Relaxed structures from a DFT study of an O vacancy near the interface of amorphous Al2O3 on amorphous SiO2

They can include metastable forms and reference structures, such as a clean host or a free molecule. Learned potentials proposed many of the starting structures, and made any amorphous part.

A periodic cell (Al104O295Si70, charge +2), relaxed in HSE06:
469
Lattice="11 11 0 -11 11 0 0 0 24.3453" pbc="T T T"
Al 2.361 8.437 0.001
Al 2.492 2.889 0.092
Al -5.644 11.985 0.109
Al 5.384 12.03 0.099
Al 2.333 19.407 0.066
O 2.881 6.335 0.165
Al 2.486 13.885 0.162
O 2.844 17.332 0.24
Si -3.907 7.4 0.282
Si 7.119 7.429 0.269
O 4.158 8.746 0.311
O 1.026 1.955 0.373
Si -2.137 5.136 0.435
O -6.866 8.722 0.373
O 1.018 12.945 0.378
Si -2.108 16.165 0.437
O -6.935 13.137 0.476
O 4.076 13.154 0.516
O -8.696 10.294 0.616
O 2.321 10.311 0.566
Al -5.007 15.827 0.573
Al 5.971 15.81 0.627
Al -10.198 11.221 0.784
Al 0.8 11.215 0.752
Al -0.501 2.798 0.864
Al -0.497 13.81 0.875
O -3.375 4.347 1.192
O -4.958 6.533 1.223
O 6.04 6.554 1.17
Al -1.154 7.736 1.178
O -1.528 12.503 1.222
O -3.362 15.363 1.154
O -2.915 8.284 1.26
O 8.072 8.298 1.299
O 9.475 12.502 1.261
Al -1.168 18.766 1.265
Al 3.793 10.071 1.54
O -1.46 6.026 1.65
O 1.852 7.995 1.645
Al -7.228 10.048 1.591
O 2.633 3.692 1.714
O -5.874 11.173 1.72
O 5.148 11.196 1.709
O -1.45 17.039 1.672
O 1.811 18.984 1.718
O 2.618 14.657 1.796
Al 2.38 6.32 1.88
Al 2.367 17.319 1.969
Al -6.837 13.932 2.135
O -5.572 15.092 2.055
O 5.419 15.093 2.121
Al 4.159 13.925 2.194
O -0.101 3.559 2.406
O -0.099 14.541 2.433
O -10.42 10.845 2.542
O 0.585 10.839 2.506
O -0.49 8.471 2.573
Al -2.494 12.24 2.591
Al 8.503 12.257 2.626
O -0.519 19.518 2.652
Al 1.232 9.172 2.822
O -3.506 10.807 2.805
O 7.484 10.826 2.824
O 1.201 5.544 2.928
Al 5.42 6.773 2.892
Al -3.566 9.06 2.858
Al 7.407 9.079 2.878
Al 1.225 20.178 2.902
Al -3.872 4.098 3.032
Al -0.694 5.147 2.999
Al -5.57 6.751 2.961
O -5.155 8.417 3.038
O 5.809 8.441 3.015
Al -3.883 15.091 2.984
Al -0.694 16.143 3.024
O 1.187 16.522 2.996
Al 1.521 3.685 3.124
O 3.674 6.445 3.141
O 3.049 9.89 3.122
O -3.923 13.249 3.088
O 7.074 13.259 3.124
O -7.951 9.844 3.176
Al -5.087 11.838 3.241
Al 5.92 11.846 3.246
Al 1.504 14.669 3.22
O 3.677 17.428 3.214
O 4.395 12.948 3.64
O -6.617 12.96 3.584
O -2.243 4.382 3.736
O -2.271 15.391 3.709
O 1.6 2.001 3.859
Al 0.319 11.84 3.929
O 1.641 12.975 3.921
O -4.671 16.604 3.908
Al 0.284 0.857 3.951
O -4.636 5.583 3.973
O -1.397 12.324 3.997
O 9.568 12.346 4.044
O -2.574 8.355 4.118
O 8.371 8.404 4.165
Al -0.791 7.95 4.321
O 2.766 4.054 4.359
O -0.786 6.219 4.38
O -0.852 17.257 4.372
Al -0.828 18.986 4.382
O 0.964 8.548 4.471
O 2.767 15.049 4.451
Al 3.826 10.317 4.618
O 0.948 19.552 4.559
Al 3.004 5.739 4.692
Al -7.146 10.244 4.676
O -5.469 10.811 4.665
O 5.526 10.814 4.68
Al 3.022 16.737 4.797
Al -7.901 13.292 4.902
Al 3.141 13.333 5.003
Al -1.826 5.138 5.393
Al -1.555 13.335 5.436
O -0.104 14.3 5.443
Al -1.898 16.176 5.37
Al -1.584 2.309 5.518
O -0.119 3.239 5.535
O 0.266 10.849 5.474
O -10.803 10.886 5.5
O -7.434 8.763 5.623
O 3.523 8.832 5.563
O -8.057 11.493 5.552
O 2.992 11.525 5.612
Al -4.821 16.908 5.712
O 4.342 5.717 5.804
Al -4.769 5.909 5.789
Al -3.079 8.163 5.823
O 4.401 16.708 5.848
Al 7.876 8.18 5.872
Al 1.846 8.343 5.92
O -3.056 17.351 6.029
Al 1.878 19.306 5.986
O -2.607 3.611 6.136
O -2.957 6.341 6.067
O 1.948 6.603 6.083
O -3.002 9.978 6.136
O -2.569 14.611 6.09
O 1.976 17.566 6.147
O -4.86 7.686 6.207
O -1.117 8.285 6.239
O 7.893 9.999 6.231
Al -4.48 10.971 6.186
Al 6.448 11.022 6.213
O 6.073 7.698 6.264
O -1.222 19.337 6.265
Al -1.287 10.378 6.468
Al 9.659 10.352 6.515
O -4.378 12.605 6.541
Al -9.423 11.133 6.588
Al 1.601 11.141 6.598
O 6.531 12.641 6.643
O -7.598 13.926 6.568
O 3.506 13.956 6.712
O -0.631 5.443 6.809
Al 4.679 8.543 6.815
O -1.464 12.184 6.757
O 9.459 12.158 6.841
O -4.939 15.47 6.822
O -0.764 16.468 6.787
Al -6.261 8.485 6.893
Al 0.001 3.857 7.13
Al 4.32 4.41 7.134
Al -3.878 14.108 7.102
Al -0.057 14.919 7.051
O 6.08 15.569 7.051
O -5.409 9.972 7.234
Al 7.085 14.142 7.18
O 5.43 10.047 7.293
Al 4.31 15.552 7.282
O -9.303 9.499 7.358
O 1.704 9.477 7.368
O 1.272 1.418 7.747
Al 1.818 5.924 7.727
Al -1.219 6.834 7.689
O 1.291 12.407 7.748
O 1.512 15.222 7.714
Al -1.263 17.853 7.742
O 1.561 4.213 7.817
Al 1.794 16.938 7.869
Al 2.599 2.768 8.243
O -0.866 10.436 8.22
O 3.5 5.838 8.297
O 10.124 10.384 8.259
Al -0.477 12.27 8.341
Al 2.494 13.807 8.262
O 3.506 16.873 8.349
Al -0.487 1.243 8.375
O 3.857 8.359 8.445
O -0.855 14.052 8.404
O -0.88 3.049 8.454
O -6.995 8.742 8.53
O 0.417 17.974 8.488
O -2.191 8.086 8.605
O -2.47 19.025 8.591
O 0.529 6.714 8.735
O -6.661 14.438 8.723
O -2.323 5.669 8.785
O -3.639 14.292 8.888
O -2.215 16.649 8.921
Al 2.393 9.281 9.019
Al -8.562 9.375 9.012
Al -5.31 9.631 8.979
Al 5.874 9.862 8.96
O 7.327 14.263 8.992
O 4.225 14.627 9.001
Al 4.599 6.787 9.292
Al 8.937 9.609 9.295
Al -2.1 9.718 9.251
O -3.704 10.422 9.283
Al -2.051 4.011 9.364
O 7.419 10.528 9.356
Al -2.01 14.951 9.381
Al -3.275 6.993 9.452
O -4.993 16.648 9.483
Al -3.476 17.748 9.464
O -4.777 7.941 9.632
Al -5.212 14.802 9.63
O 5.996 8.166 9.663
O -5.974 11.158 9.667
O 5.124 11.258 9.729
Al 5.798 14.688 9.84
O 1.963 2.715 9.95
O 2.469 10.743 9.994
O -8.562 10.859 9.958
O 1.934 13.688 9.965
Al 3.674 16.347 10.135
O -0.133 1.002 10.227
O -0.155 11.992 10.197
O 1.712 16.455 10.162
Al 0.646 17.89 10.26
O 1.871 19.221 10.311
O 2.01 8.045 10.395
Al -4.364 11.742 10.408
O 5.596 16.324 10.395
Al 0.609 6.859 10.512
Al 6.739 11.796 10.591
Al -9.405 12.196 10.815
Al 1.559 12.214 10.841
O -2.731 12.339 10.79
O -1.274 4.187 10.911
O -1.599 9.942 10.88
O 9.458 9.898 10.916
O -1.167 15.11 10.916
O 8.355 12.327 11.017
O -5.122 13.643 11.024
O 4.301 6.856 11.104
Al -6.972 10.857 11.093
Al 4.079 10.882 11.075
O 3.967 17.873 11.132
O -0.756 18.332 11.13
O -3.238 6.757 11.185
Al -5.186 7.012 11.218
Si -1.422 11.491 11.191
O 5.913 13.484 11.162
O -3.384 18.131 11.218
Al 1.752 3.793 11.33
O -0.733 7.476 11.291
Si 9.669 11.438 11.259
Al 1.452 14.963 11.269
Al 5.912 7.816 11.494
Si 3.159 7.94 11.594
O 4.109 9.206 11.562
Si 2.909 19.003 11.625
O 3.261 15.172 11.691
O 3.381 3.95 11.8
O 1.255 5.563 11.755
O -7.308 9.338 11.841
O -5.213 11.057 11.87
O 5.916 10.978 11.989
O 3.05 11.87 12.091
O -7.982 11.955 12.095
Si -1.999 7.129 12.209
O 0.92 13.366 12.213
O -3.403 15.095 12.171
Si -1.977 18.24 12.156
O 0.95 2.498 12.265
O -3.452 4.082 12.319
Si -1.872 4.317 12.4
Si -1.814 15.366 12.381
Si -4.582 14.091 12.536
O 0.835 16.006 12.574
O -5.027 7.862 12.741
O -0.96 11.737 12.713
O 10.257 11.666 12.748
Si 6.369 14.089 12.659
O 1.963 18.402 12.771
O 2.388 7.569 12.935
O -1.657 5.775 13.02
O -1.812 16.864 12.965
O 6.055 8.167 13.137
O -2.471 8.239 13.25
O -2.319 19.396 13.229
Si -0.273 13.071 13.325
O 5.247 15.014 13.341
Si 3.637 15.065 13.285
Si -0.206 2.06 13.372
O -1.247 3.262 13.427
Si 3.74 3.931 13.352
Si 1.74 6.135 13.357
Si -4.894 11.329 13.435
O -4.176 12.792 13.42
O -1.273 14.31 13.45
O -5.651 14.964 13.403
Si 6.146 11.349 13.567
O 6.781 12.843 13.591
Si 1.563 17.017 13.57
Si -7.759 12.046 13.738
Si 3.239 12.083 13.727
Si -3.993 8.489 13.793
O 2.886 5.187 13.963
Si 7.289 8.67 14.039
O -4.062 10.112 14.023
O 3.145 13.67 13.97
O -7.798 13.614 14.131
O 2.963 16.305 14.067
O -6.333 11.44 14.152
O 4.654 11.451 14.177
O 7.104 10.283 14.277
O 0.571 6.353 14.409
O -8.887 11.173 14.465
O 2.12 11.213 14.466
O 0.13 12.756 14.839
O 0.597 17.451 14.763
O 0.205 1.798 14.892
O -4.166 7.823 15.24
O 7.299 7.897 15.428
Si -9.934 11.632 15.619
Si 1.038 11.664 15.595
Si 0.023 6.484 15.961
O 0.232 10.406 16.136
O 0.188 21.408 16.129
Si -0.061 17.556 16.223
O -1.179 5.448 16.278
O -0.507 7.981 16.257
O -1.257 16.487 16.454
O -0.681 19.031 16.469
Si -4.187 7.864 16.846
O -9.125 12.255 16.836
O 1.82 12.37 16.784
O 1.268 6.153 16.911
Si 6.926 7.89 16.995
O 5.422 7.343 17.192
Si -0.285 9.293 17.185
O -5.584 7.227 17.33
O -3.963 9.429 17.313
O 1.11 17.289 17.286
Si -0.312 20.379 17.275
O -3.146 6.763 17.4
O 7.086 9.45 17.482
O 1.754 3.697 17.627
Si -2.12 5.55 17.616
O -2.777 12.148 17.612
O 8.156 12.215 17.575
O 1.619 14.76 17.712
O -3.232 17.714 17.705
O -2.76 4.047 17.847
Si -2.172 16.503 17.801
O 3.193 8.28 17.866
O -2.792 14.986 17.947
O -7.769 8.315 17.959
O -1.576 9.847 17.957
Si 1.919 2.191 18.132
Si 1.915 5.234 18.066
O 3.474 5.665 18.118
O 9.47 10.028 18.088
Si -3.017 10.552 18.067
Si 7.997 10.65 18.144
Si 1.831 13.233 18.129
Si 4.236 7.097 18.231
Si -6.795 7.075 18.345
Si 1.824 16.254 18.279
O 3.387 16.67 18.275
O 0.735 8.946 18.375
O 0.752 20.027 18.412
Si 8.029 13.573 18.527
Si -2.956 13.491 18.584
O -1.208 6.111 18.838
O 3.27 13.039 18.839
Si 2.228 8.992 18.936
O -7.654 12.986 18.86
Si -8.776 8.996 19.013
O -1.243 17.013 19.024
O 2.675 10.51 19.123
O 0.79 1.71 19.207
O 0.733 12.645 19.185
O -4.449 13.244 19.192
O 6.544 13.372 19.18
O -8.35 10.502 19.298
O 1.159 5.384 19.495
O -3.665 10.744 19.553
O 7.36 10.892 19.619
O 1.124 16.279 19.746
O -1.916 2.47 19.771
O 4.71 7.22 19.79
O -6.315 7.202 19.9
Si -7.633 11.777 19.942
Si 3.339 11.776 19.852
O -1.926 13.428 19.854
Si -0.284 5.796 20.134
O 4.858 11.446 20.135
Si -4.631 11.925 20.136
Si 6.339 12.054 20.126
O -6.131 11.376 20.225
O 2.381 8.17 20.322
Si -0.329 16.73 20.327
O 2.315 19.102 20.361
Si 0.832 1.4 20.815
Si 0.802 12.335 20.793
O -1.189 4.725 20.921
Si 3.69 7.521 21.023
Si -1.389 3.171 21.144
Si -7.375 7.492 21.095
O 2.388 12.128 21.139
O -1.24 15.672 21.128
O -8.582 12.243 21.198
Si -1.377 14.099 21.236
O 0.014 0.112 21.31
O 0.017 6.856 21.285
O -0.055 11.078 21.305
O -0.068 17.857 21.416
O 0.081 2.619 21.555
O -4.345 12.354 21.636
O 6.566 12.463 21.643
O 0.127 13.58 21.555
O 3.381 6.205 21.894
O 4.364 8.615 22.006
O 3.321 17.182 21.97
O -6.731 8.603 22.073
O -1.11 8.931 22.109
O -1.121 20.013 22.131
O -2.441 2.92 22.343
Si -0.928 10.463 22.539
Si 10.084 10.553 22.53
O -2.362 13.761 22.465
Si -0.003 7.834 22.561
O 8.673 11.325 22.649
Si -0.041 18.904 22.628
O -2.365 11.156 22.735
Si -3.274 12.477 22.817
Si 7.707 12.606 22.759
O 1.495 8.343 22.889
O 1.473 19.368 22.945
O 2.505 4.061 23.212
Si 3.436 5.362 23.271
Si 5.063 9.168 23.32
O 2.467 15.055 23.287
Si 3.396 16.354 23.347
Si -5.985 9.135 23.364
O -5.899 10.705 23.36
O 5.13 10.741 23.35
O 6.476 8.4 23.542
O -4.578 8.349 23.554
O -6.035 15.912 23.584
O 4.927 15.908 23.652
O -3.044 6.206 23.912
O -3.011 17.239 23.908
O -0.529 7.296 24.001
O -0.216 10.459 23.974
O -0.238 21.544 23.978
O 6.9 12.789 24.147
O -0.567 18.401 24.072
O -1.052 4.137 24.237
O -4.114 12.706 24.174
O -1.01 15.173 24.256

A periodic cell (Al104O295Si70, charge +1, net moment 1 μB), relaxed in HSE06:
469
Lattice="11 11 0 -11 11 0 0 0 24.3453" pbc="T T T"
Al 2.371 8.392 0.061
Al -5.643 12.003 0.131
Al 5.363 12.008 0.11
Al 2.488 13.894 0.149
Al 2.367 19.405 0.051
Al 2.5 2.912 0.17
O 2.89 6.326 0.242
O 2.855 17.34 0.212
Si -3.887 7.413 0.258
Si 7.107 7.411 0.28
O 4.167 8.721 0.348
O 1.045 1.958 0.383
Si -2.123 5.144 0.419
O -6.831 8.711 0.37
O 1.03 12.941 0.377
Si -2.116 16.15 0.439
O -6.92 13.164 0.524
O 4.071 13.154 0.504
O -8.645 10.29 0.605
O 2.334 10.278 0.61
Al -5.006 15.819 0.612
Al 5.974 15.82 0.588
Al -10.144 11.22 0.753
Al 0.831 11.206 0.771
Al -0.489 2.803 0.858
Al -0.492 13.802 0.865
O -3.375 4.351 1.149
O -4.949 6.543 1.184
O 6.051 6.541 1.215
Al -1.154 7.74 1.222
O -1.537 12.51 1.216
O 9.448 12.521 1.189
O -3.36 15.351 1.175
Al -1.166 18.765 1.242
O -2.913 8.294 1.257
O 8.075 8.299 1.277
O -1.458 6.019 1.649
Al -7.186 10.027 1.606
Al 3.805 10.036 1.591
O 1.871 7.976 1.716
O -5.872 11.199 1.745
O 5.131 11.194 1.722
O -1.444 17.037 1.655
O 1.847 18.995 1.703
O 2.638 3.681 1.81
O 2.622 14.672 1.778
Al 2.374 17.318 1.943
Al 2.39 6.302 1.974
O -5.566 15.101 2.103
O 5.417 15.099 2.077
Al -6.825 13.934 2.198
Al 4.159 13.932 2.181
O -0.084 3.533 2.413
O -0.088 14.546 2.413
O 0.602 10.844 2.525
O -10.387 10.87 2.506
O -0.483 8.503 2.595
Al -2.487 12.254 2.595
Al 8.488 12.259 2.557
O -0.495 19.539 2.607
Al -3.584 9.086 2.838
Al 7.4 9.089 2.849
O -3.511 10.831 2.794
O 7.478 10.831 2.784
Al -5.574 6.774 2.918
Al 1.25 9.176 2.873
Al 1.247 20.196 2.873
Al -3.893 4.106 2.994
Al -0.692 5.129 3.001
O 1.186 5.519 2.976
Al 5.429 6.766 2.953
O 5.803 8.446 2.997
O -5.186 8.453 2.973
Al -3.875 15.101 3.021
Al -0.678 16.146 3.006
O 1.2 16.526 2.979
O -3.912 13.262 3.117
O 7.07 13.264 3.093
Al 1.51 3.685 3.23
O 3.685 6.419 3.243
O -7.939 9.88 3.184
O 3.063 9.873 3.173
Al 1.511 14.665 3.21
O 3.682 17.435 3.179
Al -5.071 11.851 3.266
Al 5.913 11.853 3.255
O 4.405 12.971 3.632
O -2.265 4.363 3.703
O -6.595 12.984 3.657
O -2.25 15.398 3.703
Al 0.293 0.876 3.912
O 1.628 2.001 3.944
O -4.651 5.604 3.924
Al 0.329 11.848 3.945
O 1.654 12.976 3.908
O -1.39 12.341 3.993
O 9.579 12.361 3.956
O -4.666 16.59 3.975
O -2.601 8.411 4.106
O 8.386 8.392 4.101
O -0.857 6.264 4.318
Al -0.81 7.991 4.339
O -0.838 17.276 4.332
Al -0.81 19.003 4.337
O 2.767 15.048 4.439
O 2.763 4.058 4.489
O 0.97 8.543 4.519
O 0.973 19.555 4.515
Al -7.142 10.289 4.688
Al 3.854 10.284 4.676
O -5.459 10.836 4.692
O 5.537 10.831 4.685
Al 3.054 5.737 4.837
Al 3.016 16.74 4.758
Al -7.855 13.322 5.003
Al 3.153 13.322 4.997
Al -1.899 5.215 5.34
Al -1.636 2.407 5.364
O -0.185 3.38 5.38
O -10.793 10.88 5.434
Al -1.554 13.377 5.417
O -0.097 14.33 5.393
Al -1.869 16.202 5.354
O 0.258 10.878 5.487
O -7.446 8.816 5.629
O 3.556 8.806 5.621
O -8.024 11.53 5.617
O 2.988 11.514 5.615
Al -4.805 5.952 5.751
Al -3.114 8.218 5.811
Al 7.881 8.214 5.805
O 4.386 16.712 5.809
Al -4.783 16.933 5.795
O 4.383 5.709 5.953
O -3.035 6.396 5.989
Al 1.87 8.339 5.97
O -3.001 17.392 6.031
Al 1.874 19.318 5.959
O -2.622 3.676 6.103
O -3.02 10.043 6.127
O 7.95 10.037 6.111
O -2.579 14.649 6.071
O 1.987 17.583 6.106
O 1.987 6.6 6.155
O -4.908 7.742 6.171
O 6.099 7.727 6.171
O -1.163 8.337 6.213
Al -4.489 11.034 6.227
Al 6.485 11.035 6.229
O -1.174 19.351 6.193
Al 9.659 10.44 6.427
Al -1.302 10.428 6.46
Al -9.448 11.113 6.554
Al 1.606 11.123 6.623
O -4.424 12.672 6.602
O 6.566 12.675 6.594
O -0.732 5.537 6.735
O 9.472 12.257 6.693
O 3.539 13.946 6.691
O -0.689 16.49 6.73
O -1.481 12.246 6.753
O -7.498 13.946 6.761
Al -6.273 8.543 6.901
Al 4.732 8.541 6.891
Al -0.146 3.952 7.006
Al 0.02 14.942 7
O -4.868 15.564 7.012
O 6.076 15.603 7.01
Al -3.836 14.153 7.151
Al 7.083 14.181 7.153
O -9.34 9.5 7.343
O -5.398 10.014 7.27
O 5.597 10.002 7.286
Al 4.318 15.558 7.254
Al 4.381 4.487 7.352
O 1.685 9.47 7.388
O 1.179 1.431 7.642
O 1.437 4.222 7.649
Al -1.171 17.929 7.614
Al -1.197 6.921 7.687
O 1.292 12.44 7.721
O 1.584 15.24 7.668
Al 1.768 5.924 7.81
Al 1.849 16.956 7.824
Al 2.325 2.758 8.112
O -0.88 10.488 8.2
O 10.066 10.518 8.178
Al -0.566 1.326 8.292
Al -0.468 12.319 8.334
Al 2.531 13.804 8.253
O 3.545 16.903 8.323
O -0.932 3.118 8.381
O -0.786 14.127 8.371
O 3.391 5.745 8.493
O -2.256 8.136 8.546
O 3.996 8.706 8.525
O -7.015 8.777 8.521
O 0.479 17.97 8.456
O -2.216 19.134 8.543
O 0.439 6.833 8.618
O -2.338 5.717 8.761
O -2.241 16.721 8.768
O -3.492 14.276 8.934
Al -8.585 9.386 9.003
Al -5.299 9.634 9.006
Al 5.697 9.607 9.03
O 7.318 14.312 8.959
O 4.23 14.643 8.976
O -6.473 14.692 9.039
Al 2.422 9.296 9.063
Al -2.069 9.731 9.248
Al -2.076 4.069 9.343
Al 8.931 9.723 9.256
Al -1.917 15.077 9.323
Al -3.298 7.026 9.422
O -3.685 10.405 9.355
O 7.311 10.371 9.375
Al -3.226 18.009 9.43
O -4.812 7.947 9.626
O 6.23 7.905 9.637
O -5.947 11.131 9.74
O 5.064 11.186 9.673
O 1.975 2.737 9.843
Al 5.798 14.675 9.841
O -8.585 10.879 9.926
O 1.954 13.698 9.948
Al -4.925 14.657 9.87
O 2.388 10.798 9.983
O -0.15 1.099 10.145
Al 4.032 5.205 10.116
Al 3.704 16.357 10.11
O -0.188 12.055 10.183
O 1.761 16.44 10.164
Al 0.698 17.874 10.234
O 1.888 19.223 10.304
Al 0.597 6.747 10.448
O 1.927 8.025 10.358
O -5.158 16.304 10.444
O 5.596 16.318 10.388
Al 6.67 11.682 10.499
Al -4.338 11.639 10.558
O 9.557 9.941 10.847
Al 1.559 12.214 10.815
Al -9.413 12.264 10.758
O -1.278 4.215 10.89
O -1.492 9.904 10.853
O 8.304 12.284 10.863
O -1.248 15.164 10.917
Al 4.038 10.864 11.049
O -2.729 12.233 10.987
Al 1.48 3.994 11.103
Al -7.006 10.839 11.1
O -5.021 13.429 11.136
O 5.911 13.446 11.122
O 3.977 17.887 11.113
O 4.066 6.716 11.171
O -3.285 6.768 11.157
Al -5.185 6.998 11.223
O -0.797 7.413 11.159
Si -1.359 11.441 11.226
Si 9.665 11.494 11.173
O -3.155 17.824 11.165
O -0.628 18.286 11.206
Al 5.947 7.002 11.266
Al 1.548 14.943 11.28
O 3.941 9.227 11.53
O 3.265 4.169 11.56
Si 3.072 7.937 11.578
Si 2.911 18.996 11.626
O 3.338 15.154 11.687
O -7.352 9.348 11.88
O 5.82 10.968 11.926
O 1.07 5.605 11.983
O -5.244 10.963 11.977
O -8.001 11.985 12.036
O 0.934 2.579 12.139
Si -2.022 7.168 12.146
O 3.057 11.895 12.081
O 0.958 13.362 12.191
Si -1.883 18.111 12.177
O -3.439 4.02 12.287
Si -1.884 4.374 12.383
O -3.405 15.01 12.359
Si -1.813 15.307 12.425
Si -4.573 13.986 12.646
Si 6.412 13.982 12.623
O 0.92 15.95 12.593
O -0.798 11.635 12.726
O 10.221 11.77 12.665
O -5.052 7.804 12.783
O 6.06 7.78 12.826
O 1.995 18.376 12.779
O -1.737 5.835 13.014
O 2.283 7.652 12.955
O -1.702 16.776 13.061
Si 3.636 4.009 13.177
O -2.505 8.312 13.162
O -2.362 19.278 13.18
Si -0.196 2.144 13.287
Si -0.191 13.016 13.323
O -5.766 14.911 13.255
Si 3.696 15.025 13.287
O -1.2 3.366 13.414
Si 1.677 6.221 13.419
O -1.235 14.21 13.425
O 5.299 14.878 13.369
Si -4.977 11.273 13.541
Si 6.11 11.261 13.489
O 6.865 12.711 13.514
O -4.231 12.725 13.593
Si 1.641 16.98 13.569
Si -7.832 12.095 13.675
Si 3.246 12.08 13.707
Si -4.004 8.445 13.812
Si 7.137 8.438 13.821
O 2.895 5.253 13.892
O -7.936 13.691 13.925
O 3.117 13.667 13.977
O 6.931 10.044 14.102
O 3.063 16.301 14.054
O -4.191 10.041 14.162
O -6.436 11.503 14.191
O 4.668 11.487 14.176
O -8.956 11.214 14.398
O 2.153 11.19 14.473
O 0.578 6.398 14.554
O 0.184 1.847 14.815
O 0.687 17.402 14.776
O 0.187 12.745 14.855
O -4.048 7.728 15.252
O 7.076 7.749 15.274
Si 1.085 11.641 15.606
Si -9.992 11.673 15.561
Si -0.011 6.515 16.065
O 0.134 21.452 16.093
O 0.268 10.392 16.161
Si -0.011 17.541 16.207
O -0.589 7.998 16.344
O -1.196 5.45 16.351
O -1.199 16.465 16.442
O -0.634 19.024 16.405
O -9.174 12.299 16.776
O 1.861 12.344 16.805
Si -4.157 7.837 16.853
Si 6.878 7.849 16.866
O 1.21 6.222 17.063
O 5.407 7.3 17.239
Si -0.29 9.32 17.229
Si -0.322 20.38 17.221
O -5.593 7.253 17.297
O -3.924 9.411 17.297
O 7.088 9.425 17.308
O 1.132 17.302 17.308
O -3.178 6.732 17.503
O 1.711 3.727 17.626
O -2.814 12.168 17.59
O 8.158 12.188 17.561
O -3.203 17.726 17.576
Si -2.136 5.526 17.684
O 1.677 14.758 17.697
Si -2.158 16.518 17.755
O -2.773 4.018 17.889
O -7.778 8.317 17.929
O 3.205 8.298 17.92
O -2.79 15.004 17.925
O -1.558 9.923 18.001
O 9.439 9.973 18.045
Si 1.882 2.207 18.09
Si 1.879 5.24 18.142
Si -3.025 10.57 18.055
Si 7.965 10.599 18.06
Si 1.866 13.231 18.13
O 3.438 5.668 18.188
Si -6.79 7.095 18.33
Si 4.224 7.09 18.281
Si 1.842 16.249 18.282
O 3.402 16.683 18.305
O 0.724 8.947 18.415
O 0.752 20.06 18.362
Si 8.02 13.529 18.535
Si -2.964 13.511 18.565
O -7.682 12.998 18.803
O -1.22 6.084 18.906
O 3.294 13.024 18.861
Si -8.783 9.009 18.975
Si 2.214 8.986 18.982
O -1.264 17.046 19.003
O 0.766 1.708 19.172
O -8.343 10.513 19.25
O 2.636 10.507 19.2
O 0.751 12.678 19.19
O -4.45 13.278 19.198
O 6.533 13.307 19.177
O -3.696 10.759 19.53
O 7.293 10.796 19.529
O 1.137 5.318 19.587
O 1.099 16.247 19.729
O -1.937 2.431 19.792
O 4.697 7.205 19.841
O -1.925 13.433 19.828
O -6.307 7.255 19.883
Si -7.648 11.799 19.893
Si 3.33 11.775 19.892
Si -4.641 11.948 20.123
Si 6.334 11.978 20.107
Si -0.305 5.762 20.205
O -6.148 11.419 20.201
O 4.84 11.41 20.178
Si -0.348 16.732 20.3
O 2.313 19.129 20.336
O 2.353 8.137 20.354
Si 0.818 1.4 20.78
Si 0.802 12.373 20.798
O -1.24 4.702 20.975
Si -7.375 7.524 21.078
Si 3.667 7.506 21.064
O -1.283 15.688 21.094
Si -1.411 3.141 21.163
O 2.384 12.173 21.17
O -8.594 12.254 21.152
Si -1.396 14.113 21.214
O 0.007 0.107 21.274
O -0.056 11.114 21.303
O 0.003 6.821 21.355
O -0.048 17.838 21.401
O 0.076 2.61 21.54
O 0.113 13.618 21.547
O -4.348 12.332 21.633
O 6.618 12.367 21.618
O 3.325 17.201 21.939
O 3.367 6.2 21.953
O 4.335 8.612 22.034
O -6.733 8.625 22.072
O -1.066 8.948 22.11
O -1.09 19.997 22.114
O -2.443 2.871 22.373
O -2.381 13.767 22.439
Si -0.907 10.483 22.544
Si 10.113 10.536 22.514
Si 0.012 7.84 22.599
Si -0.018 18.886 22.614
O -2.354 11.161 22.744
O 8.692 11.275 22.677
Si -3.276 12.476 22.811
Si 7.714 12.546 22.77
O 1.518 8.317 22.936
O 1.495 19.352 22.935
O 2.494 4.07 23.281
Si 3.432 5.365 23.332
Si 5.047 9.15 23.345
O 2.474 15.063 23.268
Si 3.401 16.365 23.314
Si -5.967 9.148 23.359
O -5.895 10.718 23.383
O 5.117 10.721 23.363
O -4.554 8.366 23.526
O 6.456 8.368 23.546
O -6.038 15.91 23.626
O 4.935 15.921 23.609
O -3.018 6.224 23.891
O -3.027 17.219 23.915
O -0.176 21.54 23.945
O -0.528 7.333 24.04
O -0.186 10.488 23.97
O 6.883 12.746 24.139
O -0.556 18.387 24.055
O -1.026 4.152 24.232
O -4.116 12.718 24.167
O -1.023 15.159 24.245
